Relaxed point defects in Sr2MgTeO6 (I4/m)

Each is one defect in a periodic cell, named by the atoms that it adds and removes. Nearby atoms may have rearranged, and its site needn't be the most stable one. Unless it was free, the lattice is the bulk crystal's, which may come from another functional.

One O vacancy (Mg6O35Sr12Te6, charge +2), loosely relaxed in r2SCAN+rVV10:
59
Lattice="8.3426 -2.7809 -3.9801 2.7809 8.3426 -3.9801 8.3426 2.7809 3.9801" pbc="T T T"
Sr 8.198 5.553 -5.988
O 9.961 4.13 -4.257
O 12.568 4.405 -4.192
O 9.672 6.725 -4.164
O 12.27 7.005 -4.195
O 9.645 1.209 -3.997
O 6.776 1.464 -3.955
O 12.33 1.463 -3.999
Mg 8.344 2.785 -4.002
O 7.014 4.338 -4.033
Te 5.535 5.559 -3.955
Te 16.704 5.569 -3.958
O 6.772 7.021 -4.007
Mg 13.899 8.34 -3.983
Te 11.109 -0.017 -3.941
Te 11.122 5.561 -3.855
O 4.05 6.797 -3.858
O 15.216 6.781 -3.941
O 17.923 7.069 -3.886
O 5.51 0.027 -2.054
O 5.615 5.536 -2.053
O 16.671 5.506 -2.054
Sr 8.323 0.139 -2.036
O 11.145 0.056 -2.036
Sr 5.55 2.768 -1.967
O 8.408 2.82 -1.955
Sr 16.671 2.796 -2.001
Sr 2.791 5.405 -1.999
O 11.133 5.548 -2.023
Sr 5.711 8.35 -2.006
Sr 11.125 8.421 -1.95
O 2.739 2.692 -1.876
Sr 11.15 2.696 -1.929
O 13.935 2.762 -1.912
Sr 13.986 5.542 -1.899
Sr 8.258 5.557 -1.934
O 13.789 8.342 -1.906
O 8.391 8.366 -1.909
Mg 5.568 0.012 -0.023
O 7.148 1.304 -0.036
O 12.69 1.297 -0.002
O 9.821 1.57 0.006
Te 8.353 2.794 -0.03
Te 13.905 2.769 0.018
O 6.868 3.985 -0.039
O 12.425 3.981 -0.038
O 9.544 4.276 -0.002
Mg 5.565 5.541 -0.008
Mg 11.118 5.538 0.045
O 7.124 6.879 -0.013
O 9.83 7.131 -0.008
O 15.402 1.549 0.11
O 4.242 1.554 0.057
O 12.668 6.863 0.054
O 1.537 1.276 0.16
O 8.332 2.781 1.885
Sr 5.552 2.791 1.972
Sr 11.138 2.797 1.987
Mg 8.337 2.793 3.81

One O vacancy (Mg6O35Sr12Te6, charge +1, atomic moments summing to 0.7 μB), loosely relaxed in r2SCAN+rVV10:
59
Lattice="8.3426 -2.7809 -3.9801 2.7809 8.3426 -3.9801 8.3426 2.7809 3.9801" pbc="T T T"
Sr 8.214 5.578 -5.964
O 9.932 4.034 -4.065
O 12.311 7.096 -4.066
Te 11.11 -0.032 -3.95
O 9.627 1.171 -4.001
O 6.757 1.479 -3.963
O 12.315 1.461 -4.017
Mg 8.326 2.78 -4.005
O 7.015 4.359 -4.041
O 12.657 4.362 -4.03
Te 5.526 5.567 -3.958
Te 11.128 5.562 -4.006
Te 16.707 5.571 -3.959
O 9.593 6.752 -4.044
O 6.746 7.045 -3.972
O 15.213 6.774 -3.926
O 17.905 7.085 -3.853
O 4.028 6.777 -3.841
O 5.493 0.046 -2.059
O 5.599 5.512 -2.057
O 16.675 5.492 -2.055
O 11.127 5.568 -2.116
Sr 8.352 0.109 -2
O 11.16 0.059 -2.047
Sr 5.552 2.772 -1.983
Sr 11.138 2.768 -2.01
Sr 2.778 5.429 -1.982
Sr 13.909 5.544 -1.964
Sr 8.319 5.559 -2.012
Sr 5.688 8.343 -1.962
Sr 11.132 8.334 -2.017
O 2.731 2.673 -1.895
O 13.966 2.712 -1.908
O 8.355 2.786 -1.95
O 8.378 8.41 -1.901
O 13.797 8.394 -1.901
O 12.414 3.967 -0.074
O 7.162 6.859 -0.05
Mg 5.566 0.01 -0.014
Mg 11.122 0.017 -0.005
O 7.161 1.295 -0.024
O 12.726 1.273 0.008
O 4.262 1.566 0.041
O 9.847 1.617 -0.021
Te 8.347 2.794 -0.029
Te 13.909 2.77 0.014
O 6.847 3.964 -0.021
O 9.517 4.3 -0.029
Mg 5.58 5.545 -0.017
Mg 11.114 5.544 -0.022
O 12.675 6.851 0.018
O 9.858 7.16 -0.013
O 1.568 1.243 0.15
O 15.424 1.568 0.132
O 8.355 2.799 1.89
Sr 5.549 2.786 1.971
Sr 11.134 2.793 1.978
Sr 8.327 5.581 1.959
Mg 8.331 2.775 3.836

One Sr vacancy (Mg6O36Sr11Te6, charge -2), loosely relaxed in r2SCAN+rVV10:
59
Lattice="8.3426 -2.7809 -3.9801 2.7809 8.3426 -3.9801 8.3426 2.7809 3.9801" pbc="T T T"
Sr 8.367 5.603 -5.99
Sr 13.873 5.604 -5.979
Sr 11.114 2.771 -5.94
O 11.126 5.444 -5.886
O 9.701 1.235 -4.102
O 6.687 1.537 -4.038
O 12.338 1.491 -4.001
O 9.939 4.038 -3.97
O 7.083 4.394 -3.994
O 12.621 4.353 -3.975
Te 5.568 5.565 -3.991
Te 11.117 5.561 -3.981
Te 16.686 5.569 -3.983
O 4.052 6.738 -3.989
O 15.171 6.738 -3.988
O 6.739 7.08 -3.952
O 17.862 7.077 -3.977
Mg 8.347 -2.717 -3.939
Mg 8.34 2.721 -3.93
O 9.587 6.698 -3.938
O 12.352 6.995 -3.875
O 5.459 -0.001 -2.083
O 11.241 -0.009 -2.087
O 5.558 5.546 -2.071
O 11.089 5.516 -2.054
O 16.675 5.562 -2.067
Sr 5.598 2.742 -1.974
Sr 11.105 2.748 -2.005
Sr 8.349 5.544 -1.984
Sr 13.877 5.559 -2.017
Sr 11.124 8.366 -2.031
O 2.839 2.752 -1.938
O 13.885 2.795 -1.934
Sr 16.676 2.766 -1.949
O 8.339 2.894 -1.902
O 8.345 8.344 -1.919
O 13.928 8.37 -1.927
Mg 5.62 0.002 -0.053
Mg 11.06 0.007 -0.055
O 1.641 1.255 -0.051
O 15.341 1.551 -0.09
O 12.695 1.275 -0.029
O 4.302 1.588 -0.026
O 9.871 1.645 0.044
Te 2.788 2.775 -0.01
Te 8.344 2.779 -0.001
Te 13.9 2.775 -0.004
O 12.373 3.944 -0.043
O 6.843 3.986 0.017
O 9.506 4.313 0.046
Mg 5.563 5.561 -0.001
Mg 11.127 5.554 -0.006
O 7.172 6.833 -0.008
O 12.74 6.83 -0.032
O 9.862 7.178 -0.008
O 7.109 1.347 0.092
O 8.365 2.797 1.931
Sr 5.568 2.792 1.985
Sr 11.137 2.792 1.972

One Mg vacancy (Mg5O36Sr12Te6, charge -2), loosely relaxed in r2SCAN+rVV10:
59
Lattice="8.3426 -2.7809 -3.9801 2.7809 8.3426 -3.9801 8.3426 2.7809 3.9801" pbc="T T T"
Sr 11.109 2.928 -6.073
Sr 8.475 5.603 -6.046
O 11.146 5.598 -5.825
Te 11.155 0.053 -3.974
O 9.605 1.197 -3.965
O 12.275 1.589 -3.966
Mg 8.347 2.774 -3.997
Mg 13.902 2.783 -3.98
O 9.965 4.04 -3.975
O 7.131 4.4 -3.991
O 12.669 4.42 -3.964
Te 5.611 5.542 -3.997
O 4.138 6.707 -4.012
O 15.111 6.666 -4.021
O 6.765 7.075 -3.951
Mg 13.903 8.333 -3.983
O 6.684 1.55 -3.934
Te 11.128 5.573 -3.944
O 9.595 6.73 -3.946
O 17.811 6.991 -3.938
O 12.274 7.111 -3.886
Sr 8.366 -0.115 -2.069
O 11.111 0.028 -2.051
O 5.579 5.515 -2.07
O 16.625 5.494 -2.059
Sr 5.449 8.352 -2.11
O 5.475 0.012 -2.042
Sr 5.548 2.786 -1.975
Sr 11.115 2.779 -1.986
O 11.113 5.521 -2.037
Sr 8.348 5.567 -1.993
Sr 13.914 5.561 -2.006
Sr 14.014 -0.005 -1.87
O 8.351 2.823 -1.941
O 13.882 2.832 -1.911
O 2.837 2.854 -1.92
O 8.35 8.319 -1.929
O 13.991 8.333 -1.937
Sr 11.097 8.462 -1.912
O 7.188 1.235 -0.093
Mg 5.56 0.013 0.003
O 12.698 1.271 -0.028
O 1.652 1.355 -0.041
O 9.867 1.616 -0.031
O 15.325 1.639 0.03
O 4.351 1.679 0.04
Te 8.335 2.773 -0.035
Te 13.852 2.804 0.017
O 6.794 3.926 -0.017
O 12.331 3.946 0.016
O 9.498 4.306 -0.005
Mg 11.116 5.572 0.017
O 7.188 6.758 -0.014
O 12.779 6.795 -0.046
O 9.857 7.149 -0.014
Te 8.308 8.294 -0.005
O 8.315 2.75 1.846
Sr 10.989 2.742 2.066
Sr 8.355 5.419 2.093

One Te vacancy (Mg6O36Sr12Te5, charge -6), loosely relaxed in r2SCAN+rVV10:
59
Lattice="8.3426 -2.7809 -3.9801 2.7809 8.3426 -3.9801 8.3426 2.7809 3.9801" pbc="T T T"
O 11.188 5.567 -6.152
Sr 11.161 3.137 -5.729
Sr 8.7 5.486 -5.677
Sr 13.536 5.549 -5.715
O 9.714 3.939 -4.05
O 15.157 6.663 -4.101
O 9.569 1.082 -3.992
Mg 8.268 2.721 -3.975
O 12.719 4.158 -3.961
Te 5.554 5.572 -3.994
O 9.525 6.964 -4.005
Mg 8.251 8.353 -3.951
O 12.302 1.469 -3.882
O 7.088 4.459 -3.865
O 17.754 7.135 -3.888
O 12.53 7.183 -3.915
O 6.695 1.525 -3.826
O 6.581 7.181 -3.826
Sr 11.152 3.201 -2.291
Sr 8.709 5.574 -2.251
Sr 13.544 5.637 -2.288
Sr 11.083 7.985 -2.236
O 11.107 -0.156 -2.102
O 5.445 -0.102 -2.08
O 5.389 5.492 -2.088
O 16.445 5.472 -2.072
Sr 5.579 2.835 -2.009
Sr 16.665 2.835 -1.982
O 2.894 2.835 -1.916
O 8.357 2.937 -1.883
O 14.019 2.882 -1.905
O 8.513 8.411 -1.898
O 14.142 8.431 -1.913
O 11.057 5.555 -1.813
Sr 8.312 -0.421 -1.694
O 1.654 1.23 -0.202
O 12.769 1.254 -0.16
O 7.321 6.722 -0.16
O 12.329 9.413 -0.206
O 7.163 1.311 -0.104
O 4.346 1.64 -0.06
O 12.834 6.768 -0.097
Mg 11.113 11.061 -0.084
Mg 11.195 0.059 -0.011
O 15.433 1.642 -0.043
O 9.895 1.699 0.006
Te 2.778 2.762 -0.008
Te 8.344 2.799 0.002
Te 13.903 2.78 -0.003
O 12.373 3.918 0.038
Mg 5.651 5.55 -0.035
Te 8.348 8.331 0.008
O 6.775 3.921 0.055
Mg 11.131 5.623 0.079
O 9.467 4.33 0.198
O 9.915 7.271 0.202
O 8.227 2.724 1.91
Sr 5.543 2.726 2.003
Sr 11.141 2.726 1.977

One Te vacancy (Mg6O36Sr12Te5, charge -5, atomic moments summing to 0.9 μB), loosely relaxed in r2SCAN+rVV10:
59
Lattice="8.3426 -2.7809 -3.9801 2.7809 8.3426 -3.9801 8.3426 2.7809 3.9801" pbc="T T T"
O 11.171 5.57 -6.151
Sr 11.155 3.121 -5.757
Sr 13.553 5.548 -5.764
Sr 8.676 5.509 -5.717
O 4.004 6.646 -4.166
O 15.148 6.668 -4.102
O 9.595 1.138 -3.999
Mg 8.27 2.737 -3.969
O 9.734 3.991 -4.036
O 12.688 4.178 -3.968
Te 5.568 5.575 -3.988
O 9.553 6.952 -4
O 12.311 1.48 -3.866
O 7.097 4.454 -3.863
O 12.509 7.126 -3.929
O 17.755 7.122 -3.918
O 6.619 7.167 -3.862
O 6.707 1.522 -3.84
Sr 11.147 3.175 -2.236
Sr 8.699 5.577 -2.211
Sr 13.576 5.615 -2.239
Sr 11.082 7.999 -2.21
O 5.468 -0.12 -2.075
O 11.086 -0.141 -2.097
O 5.403 5.52 -2.076
O 16.493 5.517 -2.064
Sr 5.58 2.827 -2.003
Sr 16.679 2.837 -1.988
O 2.89 2.859 -1.911
O 8.378 2.921 -1.89
O 13.995 2.899 -1.91
O 8.497 8.386 -1.907
O 14.093 8.384 -1.922
O 11.079 5.552 -1.814
Sr 8.31 -0.396 -1.748
O 1.627 1.257 -0.194
O 7.152 1.303 -0.12
O 12.757 1.256 -0.146
O 4.332 1.638 -0.051
O 15.426 1.634 -0.069
O 7.283 6.736 -0.124
O 12.833 6.782 -0.065
Mg 5.481 0.019 0.016
Mg 11.195 0.04 -0.018
O 9.867 1.637 0.013
Te 2.779 2.774 -0.006
Te 8.342 2.787 0
Te 13.903 2.78 -0.002
O 6.789 3.925 0.046
Mg 5.64 5.544 -0.021
Te 8.334 8.329 0.003
O 12.38 3.925 0.063
Mg 11.139 5.618 0.085
O 9.497 4.302 0.189
O 9.898 7.256 0.18
O 8.233 2.701 1.905
Sr 5.543 2.733 1.998
Sr 11.128 2.723 1.982
Mg 8.325 2.723 3.889

One interstitial Sr atom (Mg6O36Sr13Te6, charge +2), loosely relaxed in r2SCAN+rVV10:
61
Lattice="8.3426 -2.7809 -3.9801 2.7809 8.3426 -3.9801 8.3426 2.7809 3.9801" pbc="T T T"
Mg 11.131 5.481 -7.893
Sr 8.309 5.601 -5.988
O 11.271 5.502 -5.892
Sr 8.355 -0.021 -4.757
O 9.815 4.159 -4.103
O 6.967 4.282 -4.063
O 4.116 6.835 -4.112
O 9.733 6.856 -4.079
O 12.452 1.426 -3.998
Mg 8.349 2.82 -3.983
Te 11.154 5.528 -4.01
Te 5.537 5.577 -4.043
O 12.542 4.239 -3.875
O 12.443 6.944 -3.949
O 6.838 6.977 -3.904
O 15.305 6.881 -3.8
O 17.979 6.989 -3.844
O 9.831 1.332 -3.661
O 6.833 1.409 -3.722
Sr 8.341 5.569 -2.345
O 16.684 5.183 -2.153
O 5.334 -0.031 -2.054
Sr 2.758 5.545 -2.05
O 5.434 5.52 -2.146
O 11.04 5.555 -2.127
Sr 11.166 8.32 -2.058
O 11.334 -0.118 -2.042
Sr 5.573 2.816 -2.041
O 8.366 2.756 -1.973
Sr 11.134 2.799 -2.021
Sr 13.933 5.551 -2.01
Sr 5.565 8.35 -2.005
O 13.967 8.434 -1.959
O 8.358 8.647 -1.983
O 14.276 2.794 -1.873
O 2.504 2.866 -1.893
Sr 8.375 -0.04 -1.715
O 6.998 7.045 -0.405
O 9.78 7.131 -0.307
O 12.574 1.434 -0.181
O 4.234 1.545 -0.202
O 6.923 4.05 -0.239
O 9.779 4.056 -0.203
Te 8.358 2.742 -0.09
O 12.537 4.121 -0.133
Mg 5.511 5.583 -0.133
Mg 11.202 5.577 -0.124
O 12.626 6.927 -0.126
Te 8.341 8.431 -0.102
Mg 5.53 0.04 -0.034
Mg 11.17 0 -0.008
O 7.063 1.373 -0.018
O 9.708 1.421 0.02
Te 2.868 2.788 0.048
Te 13.852 2.788 0.047
O 1.576 1.327 0.148
O 15.219 1.401 0.305
Sr 8.36 5.604 0.706
O 8.314 3.044 1.844
Sr 5.624 2.866 1.93
Sr 11.078 2.808 2

One interstitial Mg atom (Mg7O36Sr12Te6, charge +2), loosely relaxed in r2SCAN+rVV10:
61
Lattice="8.3426 -2.7809 -3.9801 2.7809 8.3426 -3.9801 8.3426 2.7809 3.9801" pbc="T T T"
Mg 11.137 5.51 -7.907
Sr 11.117 2.775 -5.962
Sr 8.324 5.608 -6.049
O 11.277 5.577 -5.892
O 9.826 4.165 -4.133
O 6.97 4.289 -4.138
O 9.715 6.867 -4.113
Mg 8.348 2.783 -3.98
Mg 13.852 2.794 -3.986
Te 5.525 5.56 -4.021
Te 11.15 5.56 -4.001
Te 16.676 5.603 -3.989
Te 11.17 0.011 -3.929
O 12.424 1.44 -3.869
O 12.552 4.284 -3.905
O 4.107 6.804 -3.947
O 15.259 6.831 -3.885
O 6.818 6.991 -3.941
O 12.393 6.995 -3.884
O 9.728 1.281 -3.814
O 6.869 1.406 -3.821
O 17.985 6.947 -3.818
Sr 8.326 5.592 -2.563
O 5.42 0.002 -2.054
O 16.635 5.3 -2.09
O 5.566 5.44 -2.104
O 10.953 5.524 -2.094
O 11.165 -0.102 -2.026
Sr 13.913 0.04 -1.985
Sr 5.576 2.791 -1.992
Sr 11.126 2.8 -2.003
Sr 13.915 5.548 -1.968
Sr 5.571 8.34 -2.003
Sr 11.128 8.32 -1.989
Sr 8.373 -0.025 -1.892
O 14.094 2.817 -1.877
O 2.78 2.901 -1.869
O 8.403 3.021 -1.887
O 8.417 8.49 -1.923
O 13.88 8.463 -1.942
Sr 16.717 2.737 -1.387
O 7.045 6.932 -0.233
O 7.053 1.413 -0.131
O 12.648 1.359 -0.081
O 9.782 1.527 -0.065
O 12.488 4.067 -0.07
O 12.618 6.909 -0.109
O 9.683 6.981 -0.094
Mg 11.131 0.006 0.007
Mg 5.559 0.058 -0.031
O 1.539 1.357 -0.016
O 4.244 1.546 -0.022
Te 8.365 2.756 0.017
Te 13.891 2.794 0.032
Mg 8.348 5.579 0.022
Mg 11.187 5.56 0
O 7.019 4.164 0.078
O 15.325 1.486 0.159
O 9.648 4.213 0.216
O 8.278 2.681 1.935
Sr 11.125 2.796 2.014

One interstitial Mg atom (Mg7O36Sr12Te6, charge +1, atomic moments summing to 0.9 μB), loosely relaxed in r2SCAN+rVV10:
61
Lattice="8.3426 -2.7809 -3.9801 2.7809 8.3426 -3.9801 8.3426 2.7809 3.9801" pbc="T T T"
Mg 11.141 5.512 -7.894
Sr 8.312 5.629 -6.056
O 11.326 5.683 -5.89
O 9.833 4.176 -4.224
O 6.961 4.285 -4.178
O 9.712 6.849 -4.086
Mg 8.349 2.765 -4.01
Mg 13.841 2.812 -3.98
O 12.556 4.29 -3.963
Te 5.523 5.563 -4.029
Te 11.152 5.566 -4.007
Te 16.678 5.613 -3.982
Mg 13.927 8.336 -3.976
Te 11.185 0.012 -3.922
O 4.112 6.805 -3.908
O 15.257 6.833 -3.86
O 6.819 6.984 -3.864
O 9.721 1.259 -3.827
O 6.869 1.381 -3.757
O 12.404 1.457 -3.765
O 12.394 6.984 -3.783
O 17.977 6.941 -3.718
Sr 8.333 5.519 -2.562
O 5.355 -0.099 -2.061
O 16.592 5.253 -2.098
O 5.512 5.375 -2.119
O 10.933 5.432 -2.105
O 11.109 -0.184 -2.032
Sr 5.616 2.777 -1.958
Sr 11.09 2.789 -1.964
O 8.436 3.045 -2.003
Sr 13.906 5.545 -1.98
Sr 2.79 5.558 -1.98
Sr 5.587 8.343 -2.016
Sr 11.123 8.349 -2.001
Sr 8.384 -0.018 -1.887
O 14.11 2.912 -1.866
O 2.877 2.98 -1.853
O 8.444 8.561 -1.897
O 13.933 8.55 -1.934
Sr 16.705 2.693 -1.409
O 7.058 6.961 -0.294
O 7.025 1.315 -0.191
O 12.659 1.353 -0.189
O 12.614 6.924 -0.208
O 1.567 1.345 -0.084
O 9.838 1.469 -0.082
O 9.682 7.009 -0.097
Mg 5.535 0.031 -0.029
O 4.26 1.553 -0.033
Te 8.359 2.73 0.015
Te 13.882 2.786 0.034
O 12.488 4.072 -0.03
Mg 8.339 5.578 0.01
Mg 11.195 5.579 0.013
O 6.936 4.259 0.079
O 15.313 1.482 0.152
O 9.701 4.311 0.325
O 8.229 2.622 2.038
Sr 11.087 2.821 1.989
Sr 5.6 2.852 1.962

One interstitial Te atom (Mg6O36Sr12Te7, charge +4), loosely relaxed in r2SCAN+rVV10:
61
Lattice="8.3426 -2.7809 -3.9801 2.7809 8.3426 -3.9801 8.3426 2.7809 3.9801" pbc="T T T"
Mg 11.147 5.537 -7.891
Sr 13.862 5.583 -5.992
Sr 8.286 5.529 -5.932
O 11.212 5.453 -5.902
O 7.04 1.283 -4.172
O 9.913 4.04 -4.054
O 6.925 4.262 -4.081
O 9.578 6.727 -4.137
O 12.386 1.454 -3.973
Te 11.055 5.546 -4.036
O 6.836 7.034 -4.026
O 12.222 7.111 -4.032
O 17.846 7.089 -3.965
O 9.739 1.193 -3.936
Mg 8.458 2.776 -3.883
Te 5.572 5.644 -3.935
O 4.115 6.844 -3.934
O 12.643 4.406 -3.785
O 15.17 6.567 -3.775
O 5.557 0.146 -2.083
Te 14.904 4.529 -2.057
O 10.854 5.603 -2.096
O 11.226 -0.07 -2.04
Sr 8.386 -0.001 -1.964
O 14.234 2.67 -1.961
Sr 5.555 2.79 -1.995
Sr 11.098 2.791 -2.03
O 16.735 5.3 -2.021
Sr 2.846 5.516 -1.979
Sr 8.339 5.51 -2.045
O 5.68 5.678 -2.039
Sr 13.038 6.373 -1.97
Sr 11.034 8.579 -2.008
O 2.835 2.71 -1.91
O 8.309 2.754 -1.946
O 8.255 8.286 -1.925
O 13.836 8.543 -1.919
O 12.665 4.064 -0.259
Mg 11.099 0.053 -0.064
O 12.684 1.294 -0.071
O 9.823 1.576 -0.058
O 6.875 3.953 -0.054
Mg 5.538 5.449 -0.123
Te 8.434 8.359 -0.082
Mg 5.575 -0.013 -0.031
O 1.591 1.296 0.014
O 7.132 1.287 0.023
O 4.303 1.55 -0.004
Te 2.846 2.751 0.033
Te 8.347 2.763 -0.038
O 9.588 4.222 -0.017
O 9.88 7.195 -0.035
O 15.366 1.484 0.13
Te 13.923 2.668 0.07
Mg 11.071 5.541 0.051
O 7.258 6.679 0.207
O 12.59 7.014 0.215
Sr 5.593 2.764 1.871
O 8.351 2.752 1.913
Sr 11.124 2.747 2.031
Sr 8.68 5.193 2.118

One interstitial Te atom (Mg6O36Sr12Te7, charge +3, atomic moments summing to 0.9 μB), loosely relaxed in r2SCAN+rVV10:
61
Lattice="8.3426 -2.7809 -3.9801 2.7809 8.3426 -3.9801 8.3426 2.7809 3.9801" pbc="T T T"
Mg 11.165 5.551 -7.894
Sr 8.269 5.524 -5.967
Sr 13.872 5.576 -5.954
O 11.219 5.501 -5.911
O 6.917 1.354 -4.101
O 9.928 4.006 -4.117
O 6.974 4.322 -4.065
O 9.543 6.688 -4.126
Te 11.042 5.531 -4.043
O 6.792 7.083 -4.005
O 12.177 7.123 -3.992
O 17.873 7.188 -4.017
O 12.34 1.486 -3.943
Mg 8.452 2.758 -3.873
Te 5.575 5.651 -3.922
O 4.08 6.81 -3.916
O 9.705 1.134 -3.833
O 12.638 4.414 -3.825
O 15.071 6.639 -3.707
O 5.534 0.094 -2.08
Te 14.992 4.564 -2.14
O 10.846 5.519 -2.111
Sr 11.09 8.598 -2.064
O 11.254 -0.128 -2.03
Sr 8.367 -0.023 -1.961
Sr 5.571 2.762 -2.025
Sr 11.103 2.804 -2.032
Sr 2.844 5.501 -2
Sr 8.334 5.534 -2.03
O 5.681 5.69 -2.024
Sr 13.029 6.321 -1.953
O 8.317 8.416 -2.036
O 14.162 2.694 -1.919
O 2.795 2.767 -1.897
O 8.352 2.813 -1.947
O 16.802 5.135 -1.873
O 13.81 8.534 -1.898
O 12.546 4.025 -0.172
O 10.017 7.252 -0.162
Te 8.505 8.416 -0.177
Mg 5.578 -0.006 -0.064
O 7.183 1.255 -0.053
O 12.705 1.275 -0.064
O 4.335 1.595 -0.062
O 9.854 1.604 -0.061
O 6.814 3.877 -0.068
Mg 5.531 5.432 -0.101
Mg 11.111 0.031 -0.047
O 1.636 1.252 0.001
Te 2.846 2.747 0.044
Te 8.349 2.771 -0.049
O 9.538 4.265 0.013
O 15.395 1.535 0.114
Te 13.909 2.697 0.054
Mg 11.059 5.535 0.065
O 12.651 6.975 0.243
O 7.237 6.48 0.253
O 8.345 2.743 1.896
Sr 5.589 2.791 1.872
Sr 11.149 2.759 2.005
Sr 8.663 5.181 2.166

O in place of one Sr atom (Mg6O37Sr11Te6, charge +2), loosely relaxed in r2SCAN+rVV10:
60
Lattice="8.3426 -2.7809 -3.9801 2.7809 8.3426 -3.9801 8.3426 2.7809 3.9801" pbc="T T T"
Sr 11.116 2.784 -5.927
Sr 8.335 5.555 -5.93
Sr 13.854 5.606 -5.92
O 11.155 5.755 -5.85
O 9.853 4.201 -4.094
Te 11.139 -0.008 -3.953
O 6.709 1.548 -3.999
Mg 13.885 2.787 -3.97
O 12.536 4.334 -4.012
O 7.022 4.38 -3.985
Te 16.698 5.596 -3.954
Mg 8.351 -2.748 -3.937
O 9.677 1.252 -3.919
O 12.319 1.499 -3.909
Mg 8.316 2.793 -3.935
Te 5.54 5.58 -3.947
Te 11.123 5.619 -3.911
O 4.063 6.794 -3.881
O 15.214 6.793 -3.94
O 9.683 6.9 -3.853
O 6.744 7.058 -3.883
Mg 8.216 8.282 -3.924
O 17.892 7.092 -3.838
O 12.401 6.983 -3.717
O 8.403 -0.386 -2.334
Sr 11.12 2.748 -2.054
Sr 5.49 2.848 -2.065
O 11.195 -0.084 -2.044
O 5.598 0.037 -2.012
O 11.015 5.428 -2.012
O 5.544 5.496 -2.035
O 16.655 5.524 -2.035
Sr 8.313 5.647 -1.991
Sr 13.911 5.607 -2.002
Sr 13.832 0.019 -1.886
O 13.873 2.808 -1.903
O 2.82 2.9 -1.888
O 8.363 2.969 -1.861
Sr 11.179 8.294 -1.861
O 8.425 8.481 -1.91
O 13.905 8.464 -1.88
Sr 16.699 2.947 -1.848
O 7.747 0.203 -1.531
O 1.641 1.262 -0.131
O 12.669 6.887 -0.068
Mg 11.069 0.005 0.006
O 4.35 1.611 -0.041
O 9.787 1.637 -0.005
O 15.373 1.6 -0.037
Te 13.896 2.836 0.01
Te 8.433 2.937 0.023
O 6.73 3.746 0.024
Mg 11.118 5.594 0.04
O 7.143 6.874 -0.049
O 9.833 7.177 0.006
O 12.702 1.339 0.083
O 12.381 3.987 0.083
O 9.475 4.425 0.241
O 8.144 2.512 1.848
Sr 11.149 2.765 2.035

O in place of one Sr atom (Mg6O37Sr11Te6, charge -2), loosely relaxed in r2SCAN+rVV10:
60
Lattice="8.3426 -2.7809 -3.9801 2.7809 8.3426 -3.9801 8.3426 2.7809 3.9801" pbc="T T T"
Mg 11.213 5.565 -7.803
Sr 8.316 5.551 -5.94
O 11.47 5.133 -5.785
O 9.707 1.227 -4.175
O 12.366 1.455 -4.118
O 6.622 1.615 -4.092
O 4.07 6.738 -4.135
O 9.624 6.687 -4.086
O 15.228 6.803 -4.089
O 6.771 7.073 -4.067
Mg 13.892 2.812 -3.956
Te 11.152 5.541 -3.971
Te 5.57 5.584 -3.976
Te 16.704 5.593 -3.981
O 17.899 7.089 -4.027
Mg 8.326 2.718 -3.924
O 9.907 4.061 -3.894
O 7.061 4.395 -3.872
O 12.421 6.95 -3.943
O 12.567 4.287 -3.6
O 7.416 -1.413 -2.803
O 11.236 0.135 -2.089
O 5.329 0.263 -2.128
Sr 11.053 2.718 -2.05
O 5.546 5.74 -2.061
O 16.647 5.689 -2.064
Sr 11.13 8.366 -2.073
Sr 2.779 5.491 -1.96
Sr 8.364 5.573 -2.003
Sr 13.893 5.644 -2.023
O 11 5.763 -2.05
Sr 5.613 8.397 -1.998
O 2.845 2.635 -1.935
O 13.917 2.649 -1.924
Sr 5.609 2.804 -1.936
O 8.339 2.812 -1.894
O 8.408 8.232 -1.913
O 13.94 8.235 -1.916
O 15.348 1.722 -0.203
O 12.279 3.985 -0.244
Mg 5.656 0.004 -0.116
Mg 11.065 0.026 -0.067
O 6.858 4.036 -0.05
O 1.691 1.223 0.006
Te 2.795 2.757 -0.001
Te 8.339 2.8 0.007
Te 13.798 2.896 -0.031
O 9.516 4.319 -0.047
Mg 11.112 5.585 -0.023
O 12.718 1.314 0.093
O 4.313 1.583 0.101
O 9.842 1.628 0.117
O 7.144 6.895 0.06
O 12.73 6.858 0.102
O 9.842 7.171 0.128
O 7.084 1.391 0.166
O 8.358 2.933 1.93
Sr 8.37 5.575 1.948
Sr 5.589 2.812 1.983
Sr 11.093 2.801 1.987

O in place of one Sr atom (Mg6O37Sr11Te6, charge -4), loosely relaxed in r2SCAN+rVV10:
60
Lattice="8.3426 -2.7809 -3.9801 2.7809 8.3426 -3.9801 8.3426 2.7809 3.9801" pbc="T T T"
Mg 11.253 5.534 -7.797
Sr 8.285 5.641 -6.036
Sr 11.104 2.713 -5.93
Sr 13.927 5.612 -5.942
O 11.403 5.19 -5.822
O 9.648 1.182 -4.181
O 9.578 6.667 -4.079
Te 11.11 -0.025 -3.954
O 12.29 1.51 -4.038
Mg 13.895 2.796 -3.987
O 7.144 4.525 -3.976
Te 5.565 5.578 -3.961
Te 11.133 5.556 -3.993
O 4.017 6.673 -4.015
O 15.192 6.734 -4.048
O 6.629 1.896 -3.941
Mg 8.354 2.764 -3.913
O 9.968 4.019 -3.936
O 12.351 7.008 -3.918
O 6.687 7.127 -3.906
O 17.88 7.063 -3.924
O 12.624 4.376 -3.761
O 7.338 -1.268 -2.961
O 11.125 0.096 -2.07
O 13.929 2.848 -2.062
O 16.619 5.558 -2.081
O 11.002 5.674 -2.061
Sr 11.131 8.376 -2.066
Sr 11.228 2.736 -1.986
Sr 16.622 2.807 -2.039
Sr 13.883 5.549 -1.964
O 5.524 5.581 -2.039
Sr 8.382 5.565 -2.009
Sr 13.915 0.146 -1.904
O 5.123 0.298 -1.895
O 2.889 2.682 -1.905
Sr 5.575 2.766 -1.878
O 8.375 2.977 -1.915
O 8.48 8.327 -1.929
O 13.889 8.339 -1.903
O 15.63 1.306 -0.482
Mg 11.044 0.016 -0.069
O 9.897 1.655 -0.05
O 12.3 4.007 -0.147
O 7.194 6.849 -0.108
Mg 5.594 0.051 -0.033
O 1.748 1.159 -0.016
O 12.614 1.198 0.043
O 7.14 1.323 -0.014
Te 8.361 2.766 -0.03
O 6.858 3.981 0.035
Mg 11.123 5.565 0.006
O 12.754 6.83 0.03
Te 8.37 8.351 -0.017
Te 13.926 2.921 0.118
O 9.497 4.339 0.057
O 9.88 7.17 0.072
O 4.338 1.685 0.226
O 8.431 2.642 1.866
Sr 11.096 2.787 1.909
